Relaxed structures: F-43m ScPtSb(100) on I4/mmm Ca4Sb2O(001)

2 cells of ScPtSb(100) on 2 of Ca4Sb2O(001), with [001] along [1-10]; the film is strained by +4.4% and +4.4% in the plane and −4.0% along its normal. The learned potential PET-MAD placed the film on the substrate, for up to three pairs of terminations. DFT then relaxed up to 6 Å on each side of the interface, with the rest of the substrate held and the rest of the film rigid, and the same atoms of each slab alone.

The interface (24 Ca, 6 O, 14 Pt, 26 Sb and 14 Sc atoms), relaxed in r2SCAN+rVV10:
84
Lattice="4.679 4.679 0 -4.679 4.679 0 0 0 57.6" pbc="T T F"
Ca 0 0 7.085
Ca 0 4.679 7.085
Sb 2.336 2.341 7.321
Sb 2.336 7.02 7.321
Ca 0.001 2.338 9.611
Ca -2.341 4.676 9.61
O 0 4.677 9.554
Ca 2.338 4.676 9.61
Ca 0.001 7.017 9.611
O 0 9.356 9.554
Sb -2.339 2.34 11.878
Sb 2.339 2.339 11.878
Ca 0 0 12.3
Ca 0 4.679 12.3
Ca -2.339 2.34 15.054
Ca 2.339 2.339 15.054
Sb 0 0 15.476
Sb 0 4.679 15.476
O -2.339 2.34 17.74
Ca 0 2.339 17.74
O 2.339 2.339 17.74
Ca -2.339 4.679 17.74
Ca 2.339 4.679 17.74
Ca 0 7.019 17.74
Sb 0 0 20.005
Sb 0 4.679 20.005
Ca -2.339 2.34 20.427
Ca 2.339 2.339 20.427
Ca 0 0 23.181
Ca 0 4.679 23.181
Sb -2.339 2.34 23.603
Sb 2.339 2.339 23.603
O -0.001 0.015 25.82
Ca 0 2.339 25.803
Ca -2.34 4.678 25.837
O 0 4.663 25.821
Ca 2.339 4.679 25.837
Ca -0.001 7.018 25.889
Sb -2.289 7.018 28.146
Sb 2.287 7.018 28.147
Ca -0.001 0.129 28.385
Ca -0.001 4.549 28.384
Pt -0.003 7.018 30.086
Sc -2.305 2.339 31.307
Sc 2.299 2.339 31.307
Sb -0.003 0.054 31.406
Sb -0.003 4.623 31.406
Pt -2.342 4.678 32.899
Pt 2.337 4.678 32.899
Sb 2.334 2.339 34.398
Sc -0.003 4.688 34.418
Sb 2.339 7.018 34.398
Sc -0.003 9.347 34.418
Pt -0.003 2.339 35.929
Pt -0.003 7.018 35.929
Sc 2.338 2.339 37.453
Sb -0.002 4.678 37.453
Sb 4.677 4.678 37.453
Sc 2.338 7.018 37.453
Pt -2.343 4.678 38.973
Pt 2.336 4.678 38.973
Sb 2.337 2.339 40.497
Sc -0.002 4.678 40.497
Sc 4.677 4.678 40.497
Sb 2.338 7.018 40.497
Pt -0.003 2.339 42.017
Pt -0.003 7.018 42.017
Sc 2.338 2.339 43.541
Sb -0.002 4.678 43.541
Sb 4.677 4.678 43.541
Sc 2.338 7.018 43.541
Pt -2.343 4.678 45.061
Pt 2.336 4.678 45.061
Sc -0.002 0.002 46.594
Sb -2.337 2.342 46.555
Sc 0.003 4.681 46.593
Sb -2.337 7.017 46.555
Pt -0.003 2.344 48.086
Pt 0 7.023 48.084
Sc 2.345 2.39 49.528
Sc 2.342 6.977 49.531
Sb 0.157 4.684 49.719
Sb 4.539 4.686 49.721
Pt -2.336 4.688 50.565

The strained slab of F-43m ScPtSb(100) alone (14 Pt, 14 Sb and 14 Sc atoms), relaxed in r2SCAN+rVV10:
42
Lattice="4.679 4.679 0 -4.679 4.679 0 0 0 33.6" pbc="T T F"
Pt -0.005 7.016 6.761
Sb -0.005 0.157 7.557
Sb -0.005 4.518 7.558
Sc -2.293 2.337 7.751
Sc 2.281 2.338 7.751
Pt -2.345 4.677 9.237
Pt 2.335 4.677 9.237
Sb 2.336 2.337 10.735
Sc -0.005 4.681 10.686
Sb 2.333 7.016 10.735
Sc -0.005 9.351 10.686
Pt -0.005 2.337 12.235
Pt -0.005 7.016 12.235
Sc 2.336 2.337 13.759
Sb -0.004 4.676 13.758
Sb 4.675 4.676 13.758
Sc 2.336 7.016 13.759
Pt -2.345 4.677 15.279
Pt 2.334 4.677 15.279
Sb 2.336 2.337 16.802
Sc -0.003 4.677 16.803
Sc 4.676 4.677 16.803
Sb 2.336 7.016 16.802
Pt -0.005 2.337 18.323
Pt -0.005 7.016 18.323
Sc 2.336 2.337 19.847
Sb -0.004 4.676 19.846
Sb 4.675 4.676 19.846
Sc 2.336 7.016 19.847
Pt -2.345 4.677 21.367
Pt 2.334 4.677 21.367
Sb -2.338 2.34 22.861
Sc 0.001 4.679 22.899
Sc 4.675 4.679 22.899
Sb -2.339 7.015 22.861
Pt -0.004 2.342 24.391
Pt -0.002 7.021 24.39
Sc 2.344 2.388 25.834
Sc 2.341 6.976 25.836
Sb 0.155 4.682 26.024
Sb 4.537 4.684 26.027
Pt -2.337 4.686 26.871
